Relaxed surfaces of ZrNb2Fe9 (P3m1)

Miller indices refer to the conventional cell with roughly a = 4.9 Å, c = 7.9 Å. A slab's termination, or an adsorbate's site, needn't be the most stable one. Unless it was free, the lattice is the bulk crystal's, which may come from another functional.

A (0001) slab (18 Fe, 4 Nb and 2 Zr atoms, net moment 42.8 μB), relaxed in r2SCAN with the first 8 atoms held:
24
Lattice="4.8738 0 0 -2.4369 4.2208 0 0 0 29.4451" pbc="T T F"
Fe 0 0 11.971
Nb 2.437 1.407 12.547
Fe 0 1.416 13.978
Fe -1.211 3.513 13.978
Fe 1.211 3.513 13.978
Fe 2.437 1.407 15.467
Fe 0 0 15.965
Zr 0 2.814 16.413
Fe 0 0 7.877
Fe 2.437 1.407 7.913
Zr 0 2.814 8.467
Fe 1.223 0.706 10.002
Fe 3.65 0.706 10.002
Fe 2.437 2.808 10.002
Nb 0 2.814 11.555
Fe 1.236 0.714 17.98
Fe 3.637 0.714 17.98
Fe 2.437 2.793 17.98
Nb 0 2.814 19.489
Fe 0 0 19.977
Nb 2.437 1.407 20.516
Fe 0 1.422 21.925
Fe -1.205 3.51 21.925
Fe 1.205 3.51 21.925

A (10-10) slab (27 Fe, 6 Nb and 3 Zr atoms, net moment 64.4 μB), relaxed in r2SCAN with the first 12 atoms held:
36
Lattice="4.8738 0 0 0 7.9674 0 0 0 26.2875" pbc="T T F"
Nb 2.437 4.537 11.73
Fe 0 5.968 11.721
Fe 2.437 7.458 11.73
Fe 1.238 1.997 12.422
Fe 3.635 1.997 12.422
Fe 0 3.961 13.137
Fe 0 7.956 13.137
Fe 1.226 5.968 13.845
Fe 3.648 5.968 13.845
Zr 2.437 0.436 14.544
Nb 2.437 3.542 14.544
Fe 0 1.997 14.567
Fe 2.437 6.016 7.422
Nb 0 4.546 7.732
Fe 0 7.389 7.824
Fe 1.176 1.948 8.118
Fe 3.698 1.948 8.118
Fe 2.437 3.962 8.818
Fe 2.437 7.955 8.884
Fe 1.223 5.974 9.656
Fe 3.651 5.974 9.656
Fe 2.437 2.013 10.3
Nb 0 3.524 10.319
Zr 0 0.45 10.357
Nb 0 4.54 15.926
Fe 2.437 5.979 15.948
Fe 0 7.47 15.947
Fe 1.199 1.984 16.643
Fe 3.675 1.984 16.643
Fe 2.437 3.982 17.396
Fe 2.437 7.96 17.384
Fe 1.176 5.981 18.045
Fe 3.698 5.981 18.045
Nb 0 3.521 18.562
Zr 0 0.452 18.75
Fe 2.437 2.052 18.848

A (10-11) slab (27 Fe, 6 Nb and 3 Zr atoms, net moment 63.8 μB), relaxed in r2SCAN with the first 12 atoms held:
36
Lattice="4.8738 0 0 2.4369 9.0163 0 0 0 25.536" pbc="T T F"
Nb 4.874 0.495 11.23
Fe 1.211 2.967 11.748
Fe 3.663 2.967 11.748
Fe 2.437 5.055 12.053
Fe 3.675 7.164 12.361
Fe 6.072 7.164 12.361
Nb 2.437 0.716 12.939
Zr 4.874 4.791 13.506
Fe 4.874 1.985 13.601
Fe 2.437 8.565 13.913
Fe 2.437 3.297 14.306
Fe 2.437 6.16 14.257
Nb 2.437 2.454 7.82
Fe 3.7 4.848 8.05
Fe 6.048 4.848 8.05
Fe 4.874 6.992 8.253
Fe 1.209 0.156 8.656
Fe 3.665 0.156 8.656
Nb 4.874 2.657 9.246
Zr 2.437 6.779 9.718
Fe 2.437 3.988 9.885
Fe 2.437 1.51 10.225
Fe 4.874 8.094 10.498
Fe 4.874 5.281 10.587
Nb 4.874 7.525 14.923
Fe 1.238 0.998 15.46
Fe 3.636 0.998 15.46
Fe 4.874 3.114 15.746
Fe 3.644 5.234 16.145
Fe 6.103 5.234 16.145
Nb 2.437 7.734 16.614
Zr 2.437 2.86 17.176
Fe 4.874 9.002 17.341
Fe 4.874 1.385 17.638
Fe 4.874 6.622 17.701
Fe 4.874 4.013 17.953

A (10-13) slab (45 Fe, 10 Nb and 5 Zr atoms, net moment 104.6 μB), relaxed in r2SCAN with the first 18 atoms held:
60
Lattice="4.8738 0 0 2.4369 14.9605 0 0 0 26.0508" pbc="T T F"
Fe 3.635 13.057 11.067
Fe 6.112 13.057 11.067
Nb 2.437 0.695 11.257
Fe 4.874 4.377 11.807
Fe 2.437 7.809 11.996
Fe 4.874 11.241 12.21
Nb 4.874 0.035 12.849
Fe 1.226 2.579 12.938
Fe 3.648 2.579 12.938
Fe 2.437 5.163 13.073
Zr 4.874 6.857 13.124
Fe 4.874 13.498 13.11
Fe 3.675 9.484 13.315
Fe 6.072 9.484 13.315
Nb 2.437 12.084 13.505
Fe 2.437 0.805 14.055
Fe 4.874 4.237 14.244
Fe 2.437 7.669 14.457
Fe 2.437 14.74 7.569
Fe 2.437 3.494 7.781
Fe 3.668 9.77 8.421
Fe 6.08 9.77 8.421
Fe 2.437 5.702 8.558
Nb 4.874 7.262 8.57
Zr 4.874 13.942 8.648
Fe 1.233 1.659 8.795
Fe 3.641 1.659 8.795
Fe 2.437 12.422 8.879
Nb 4.874 4.256 9.003
Fe 2.437 7.982 9.519
Fe 4.874 11.368 9.711
Fe 2.437 14.816 9.943
Nb 2.437 3.594 10.609
Fe 1.222 6.152 10.687
Fe 3.651 6.152 10.687
Fe 4.874 2.11 10.853
Fe 4.874 8.75 10.896
Zr 2.437 10.419 10.882
Nb 4.874 11.424 15.015
Fe 3.64 13.991 15.177
Fe 6.108 13.991 15.177
Fe 4.874 1.561 15.314
Zr 2.437 3.238 15.354
Fe 2.437 9.968 15.397
Fe 1.23 5.914 15.586
Fe 3.644 5.914 15.586
Nb 4.874 8.527 15.712
Fe 2.437 12.233 16.357
Fe 2.437 0.615 16.563
Fe 4.874 4.089 16.719
Fe 4.874 12.951 17.204
Nb 2.437 7.919 17.268
Fe 3.693 10.48 17.456
Fe 6.055 10.48 17.456
Zr 2.437 14.632 17.611
Fe 4.874 6.396 17.697
Fe 1.211 2.325 17.755
Fe 3.663 2.325 17.755
Nb 2.437 4.972 17.804
Fe 4.874 8.619 18.482

A (01-13) slab (45 Fe, 10 Nb and 5 Zr atoms, net moment 105.9 μB), relaxed in r2SCAN with the first 23 atoms held:
60
Lattice="4.8738 0 0 -2.4369 14.9605 0 0 0 25.6815" pbc="T T F"
Fe -1.226 10.923 10.879
Fe 1.226 10.923 10.879
Nb 2.437 8.371 10.964
Nb 0 6.65 11.057
Fe 2.437 14.954 11.068
Fe 1.198 4.031 11.234
Fe 3.675 4.031 11.234
Zr 2.437 1.423 11.438
Fe 2.437 12.698 11.996
Fe 0 9.255 12.201
Fe 2.437 5.846 12.377
Fe 0 2.11 12.987
Fe -1.211 14.495 13.127
Fe 1.211 14.495 13.127
Nb 0 11.943 13.212
Fe 2.437 3.566 13.315
Nb 2.437 10.222 13.305
Fe -1.238 7.603 13.482
Fe 1.238 7.603 13.482
Zr 0 4.996 13.686
Fe 2.437 1.31 14.244
Fe 2.437 12.827 14.449
Fe 0 9.419 14.625
Fe 2.437 5.234 7.545
Fe 0 2.49 7.694
Fe 0 13.607 7.988
Fe 1.235 7.387 8.542
Fe 3.639 7.387 8.542
Nb 0 4.861 8.847
Fe 2.437 9.849 8.819
Fe 0 11.343 8.776
Nb 2.437 3.01 8.897
Fe 1.234 0.468 8.983
Fe 3.64 0.468 8.983
Zr 2.437 12.824 9.174
Fe 0 9.086 9.712
Fe 2.437 5.72 9.893
Fe 0 2.273 10.091
Fe 0 13.497 10.744
Fe 2.437 5.678 15.129
Nb 0 0.567 15.444
Fe 1.205 3.114 15.351
Fe 3.669 3.114 15.351
Fe 0 7.102 15.607
Nb 0 13.839 15.598
Fe -1.21 11.179 15.752
Fe 1.21 11.179 15.752
Zr 2.437 8.538 15.872
Fe 0 4.873 16.622
Fe 2.437 1.51 16.808
Fe 2.437 12.938 16.924
Fe 0 9.361 17.139
Nb 2.437 4.275 17.449
Nb 0 2.344 17.641
Fe 1.233 6.739 17.658
Fe 3.641 6.739 17.658
Fe 2.437 10.473 17.854
Fe -1.219 14.759 17.933
Fe 1.219 14.759 17.933
Zr 0 12.034 18.128
